Relaxed structures from a DFT study of these cases:
- an antiparallel bilayer of PtSe2 in AbC AcB stacking; at +4% biaxial strain, sites lettered from the bottom, anions in capitals
- an antiparallel bilayer of PtSe2 midway between AbC AcB and AbC BaC stacking; at +4% biaxial strain, sites lettered from the bottom, anions in capitals
- an antiparallel bilayer of PtSe2 in AbC CbA stacking; at +4% biaxial strain, sites lettered from the bottom, anions in capitals
- an antiparallel bilayer of PtSe2 sliding from AbC AcB to AbC BaC stacking; at +4% biaxial strain, sites lettered from the bottom, anions in capitals
- an antiparallel bilayer of PtSe2 with its upper layer shifted 1/6 of the cell's long diagonal from AbC CbA stacking; at +4% biaxial strain, sites lettered from the bottom, anions in capitals
- an antiparallel bilayer of PtSe2 with its upper layer shifted 5/12 of the cell's long diagonal from AbC CbA stacking; at +4% biaxial strain, sites lettered from the bottom, anions in capitals

They can include metastable forms, forms that only their symmetry keeps from distorting, and reference structures, such as a clean host or a free molecule. Many lattices were held, and may come from another functional.

A free-standing sheet (1 Pt and 2 Se atoms), relaxed in r2SCAN+rVV10:
3
Lattice="3.3209 -1.9173 0 3.3209 1.9173 0 0 0 17" pbc="T T F"
Se 0 0 7.251
Pt 2.214 0 8.5
Se 4.428 0 9.749

A free-standing sheet (2 Pt and 4 Se atoms), relaxed in r2SCAN+rVV10:
6
Lattice="3.3209 -1.9173 0 3.3209 1.9173 0 0 0 23" pbc="T T F"
Se 0 0 7.094
Pt 2.214 0 8.344
Se 4.428 0 9.593
Se 4.428 0 13.407
Pt 2.214 0 14.656
Se 0 0 15.906

A free-standing sheet (2 Pt and 4 Se atoms), relaxed in r2SCAN+rVV10 with the layers' lateral shift held:
6
Lattice="3.3209 -1.9173 0 3.3209 1.9173 0 0 0 23" pbc="T T F"
Se 0.002 0 7.3
Pt 2.219 0 8.551
Se 4.422 0 9.799
Se 5.541 0 13.201
Pt 3.318 0 14.449
Se 1.104 0 15.7

A free-standing sheet (2 Pt and 4 Se atoms), relaxed in r2SCAN+rVV10:
6
Lattice="3.3209 -1.9173 0 3.3209 1.9173 0 0 0 23" pbc="T T F"
Se 0 0 7.587
Pt 2.214 0 8.839
Se 4.428 0 10.083
Se 0 0 12.913
Pt 4.428 0 14.163
Se 2.214 0 15.415

A free-standing sheet (2 Pt and 4 Se atoms), relaxed in r2SCAN+rVV10 with the layers' lateral shift held:
6
Lattice="3.3209 -1.9173 0 3.3209 1.9173 0 0 0 23" pbc="T T F"
Se 0.001 0 7.548
Pt 2.21 0 8.8
Se 4.431 0 10.045
Se 0.551 0 12.953
Pt 4.981 0 14.201
Se 2.77 0 15.453

A free-standing sheet (2 Pt and 4 Se atoms), relaxed in r2SCAN+rVV10 with the layers' lateral shift held:
6
Lattice="3.3209 -1.9173 0 3.3209 1.9173 0 0 0 23" pbc="T T F"
Se 0.002 0 7.516
Pt 2.212 0 8.769
Se 4.428 0 10.015
Se 1.107 0 12.985
Pt 5.532 0 14.231
Se 3.323 0 15.484

A free-standing sheet (1 Pt and 2 Se atoms), relaxed in r2SCAN+rVV10:
3
Lattice="3.2977 -1.9173 0 3.2977 1.9173 0 0 0 17" pbc="T T F"
Se 6.591 0 7.244
Pt 2.198 0 8.5
Se 4.401 0 9.756

A free-standing sheet (1 Pt and 2 Se atoms), relaxed in r2SCAN+rVV10:
3
Lattice="3.3442 -1.9173 0 3.3442 1.9173 0 0 0 17" pbc="T T F"
Se 0.004 0 7.258
Pt 2.229 0 8.5
Se 4.455 0 9.742

A free-standing sheet (1 Pt and 2 Se atoms), relaxed in rev-vdW-DF2:
3
Lattice="3.344 -1.9306 0 3.344 1.9306 0 0 0 17" pbc="T T F"
Se 0 0 7.25
Pt 2.229 0 8.5
Se 4.459 0 9.75

A free-standing sheet (2 Pt and 4 Se atoms), relaxed in rev-vdW-DF2:
6
Lattice="3.344 -1.9306 0 3.344 1.9306 0 0 0 23" pbc="T T F"
Se 0 0 7.149
Pt 2.229 0 8.401
Se 4.459 0 9.652
Se 4.459 0 13.348
Pt 2.229 0 14.599
Se 0 0 15.851

A free-standing sheet (2 Pt and 4 Se atoms), relaxed in rev-vdW-DF2 with the layers' lateral shift held:
6
Lattice="3.344 -1.9306 0 3.344 1.9306 0 0 0 23" pbc="T T F"
Se 0.001 0 7.374
Pt 2.235 0 8.628
Se 4.451 0 9.876
Se 5.581 0 13.124
Pt 3.339 0 14.373
Se 1.112 0 15.627

A free-standing sheet (2 Pt and 4 Se atoms), relaxed in rev-vdW-DF2:
6
Lattice="3.344 -1.9306 0 3.344 1.9306 0 0 0 23" pbc="T T F"
Se 0 0 7.659
Pt 2.229 0 8.912
Se 4.459 0 10.159
Se 0 0 12.836
Pt 4.459 0 14.09
Se 2.229 0 15.344

A free-standing sheet (2 Pt and 4 Se atoms), relaxed in rev-vdW-DF2 with the layers' lateral shift held:
6
Lattice="3.344 -1.9306 0 3.344 1.9306 0 0 0 23" pbc="T T F"
Se 0.002 0 7.622
Pt 2.226 0 8.876
Se 4.461 0 10.123
Se 0.553 0 12.873
Pt 5.016 0 14.125
Se 2.79 0 15.38

A free-standing sheet (2 Pt and 4 Se atoms), relaxed in rev-vdW-DF2 with the layers' lateral shift held:
6
Lattice="3.344 -1.9306 0 3.344 1.9306 0 0 0 23" pbc="T T F"
Se 0.003 0 7.59
Pt 2.227 0 8.844
Se 4.457 0 10.094
Se 1.114 0 12.906
Pt 5.571 0 14.156
Se 3.347 0 15.41

A free-standing sheet (1 Pt and 2 Se atoms), relaxed in rev-vdW-DF2:
3
Lattice="3.3206 -1.9306 0 3.3206 1.9306 0 0 0 17" pbc="T T F"
Se 6.637 0 7.243
Pt 2.214 0 8.5
Se 4.431 0 9.757

A free-standing sheet (1 Pt and 2 Se atoms), relaxed in rev-vdW-DF2:
3
Lattice="3.3674 -1.9306 0 3.3674 1.9306 0 0 0 17" pbc="T T F"
Se 0.004 0 7.257
Pt 2.245 0 8.5
Se 4.486 0 9.743

A free-standing sheet (1 Pt and 2 Se atoms), relaxed in optB86b-vdW:
3
Lattice="3.3412 -1.9291 0 3.3412 1.9291 0 0 0 17" pbc="T T F"
Se 0 0 7.249
Pt 2.227 0 8.5
Se 4.455 0 9.751

A free-standing sheet (2 Pt and 4 Se atoms), relaxed in optB86b-vdW:
6
Lattice="3.3412 -1.9291 0 3.3412 1.9291 0 0 0 23" pbc="T T F"
Se 0 0 7.15
Pt 2.227 0 8.403
Se 4.455 0 9.653
Se 4.455 0 13.347
Pt 2.227 0 14.597
Se 0 0 15.85

A free-standing sheet (2 Pt and 4 Se atoms), relaxed in optB86b-vdW with the layers' lateral shift held:
6
Lattice="3.3412 -1.9291 0 3.3412 1.9291 0 0 0 23" pbc="T T F"
Se 0.001 0 7.371
Pt 2.233 0 8.626
Se 4.448 0 9.874
Se 5.576 0 13.125
Pt 3.337 0 14.375
Se 1.111 0 15.629

A free-standing sheet (2 Pt and 4 Se atoms), relaxed in optB86b-vdW:
6
Lattice="3.3412 -1.9291 0 3.3412 1.9291 0 0 0 23" pbc="T T F"
Se 0 0 7.656
Pt 2.227 0 8.91
Se 4.455 0 10.158
Se 0 0 12.837
Pt 4.455 0 14.092
Se 2.227 0 15.347

A free-standing sheet (2 Pt and 4 Se atoms), relaxed in optB86b-vdW with the layers' lateral shift held:
6
Lattice="3.3412 -1.9291 0 3.3412 1.9291 0 0 0 23" pbc="T T F"
Se 0.002 0 7.62
Pt 2.224 0 8.875
Se 4.457 0 10.122
Se 0.553 0 12.874
Pt 5.012 0 14.127
Se 2.788 0 15.382

A free-standing sheet (2 Pt and 4 Se atoms), relaxed in optB86b-vdW with the layers' lateral shift held:
6
Lattice="3.3412 -1.9291 0 3.3412 1.9291 0 0 0 23" pbc="T T F"
Se 0.003 0 7.588
Pt 2.225 0 8.843
Se 4.454 0 10.093
Se 1.113 0 12.907
Pt 5.566 0 14.157
Se 3.345 0 15.412

A free-standing sheet (1 Pt and 2 Se atoms), relaxed in optB86b-vdW:
3
Lattice="3.3178 -1.9291 0 3.3178 1.9291 0 0 0 17" pbc="T T F"
Se 6.632 0 7.242
Pt 2.212 0 8.5
Se 4.428 0 9.758

A free-standing sheet (1 Pt and 2 Se atoms), relaxed in optB86b-vdW:
3
Lattice="3.3646 -1.9291 0 3.3646 1.9291 0 0 0 17" pbc="T T F"
Se 0.004 0 7.257
Pt 2.243 0 8.5
Se 4.483 0 9.743

A free-standing sheet (1 Pt and 2 Se atoms), relaxed in LDA:
3
Lattice="3.3131 -1.9128 0 3.3131 1.9128 0 0 0 17" pbc="T T F"
Se 0 0 7.29
Pt 2.209 0 8.5
Se 4.418 0 9.71

A free-standing sheet (2 Pt and 4 Se atoms), relaxed in LDA:
6
Lattice="3.3131 -1.9128 0 3.3131 1.9128 0 0 0 23" pbc="T T F"
Se 0 0 7.256
Pt 2.209 0 8.469
Se 4.418 0 9.68
Se 4.418 0 13.32
Pt 2.209 0 14.531
Se 0 0 15.744

A free-standing sheet (2 Pt and 4 Se atoms), relaxed in LDA with the layers' lateral shift held:
6
Lattice="3.3131 -1.9128 0 3.3131 1.9128 0 0 0 23" pbc="T T F"
Se 0 0 7.512
Pt 2.216 0 8.726
Se 4.41 0 9.936
Se 5.53 0 13.063
Pt 3.308 0 14.274
Se 1.102 0 15.488

A free-standing sheet (2 Pt and 4 Se atoms), relaxed in LDA:
6
Lattice="3.3131 -1.9128 0 3.3131 1.9128 0 0 0 23" pbc="T T F"
Se 0 0 7.802
Pt 2.209 0 9.015
Se 4.418 0 10.228
Se 0 0 12.767
Pt 4.418 0 13.987
Se 2.209 0 15.202

A free-standing sheet (2 Pt and 4 Se atoms), relaxed in LDA with the layers' lateral shift held:
6
Lattice="3.3131 -1.9128 0 3.3131 1.9128 0 0 0 23" pbc="T T F"
Se 0.002 0 7.769
Pt 2.204 0 8.983
Se 4.42 0 10.195
Se 0.548 0 12.801
Pt 4.97 0 14.019
Se 2.765 0 15.233

A free-standing sheet (2 Pt and 4 Se atoms), relaxed in LDA with the layers' lateral shift held:
6
Lattice="3.3131 -1.9128 0 3.3131 1.9128 0 0 0 23" pbc="T T F"
Se 0.004 0 7.736
Pt 2.206 0 8.951
Se 4.416 0 10.165
Se 1.103 0 12.835
Pt 5.52 0 14.049
Se 3.317 0 15.264

A free-standing sheet (1 Pt and 2 Se atoms), relaxed in LDA:
3
Lattice="3.2899 -1.9128 0 3.2899 1.9128 0 0 0 17" pbc="T T F"
Se 6.576 0 7.282
Pt 2.193 0 8.5
Se 4.39 0 9.718

A free-standing sheet (1 Pt and 2 Se atoms), relaxed in LDA:
3
Lattice="3.3363 -1.9128 0 3.3363 1.9128 0 0 0 17" pbc="T T F"
Se 0.004 0 7.297
Pt 2.224 0 8.5
Se 4.445 0 9.703

A free-standing sheet (2 Pt and 4 Se atoms), relaxed in r2SCAN+rVV10 with the layers' lateral shift held:
6
Lattice="3.3209 -1.9173 0 3.3209 1.9173 0 0 0 23" pbc="T T F"
Se 3.322 1.915 7.427
Pt 2.212 -0.005 8.679
Se 4.428 0.007 9.926
Se 1.107 0.472 13.074
Pt 5.533 0.484 14.321
Se 3.322 0.482 15.573
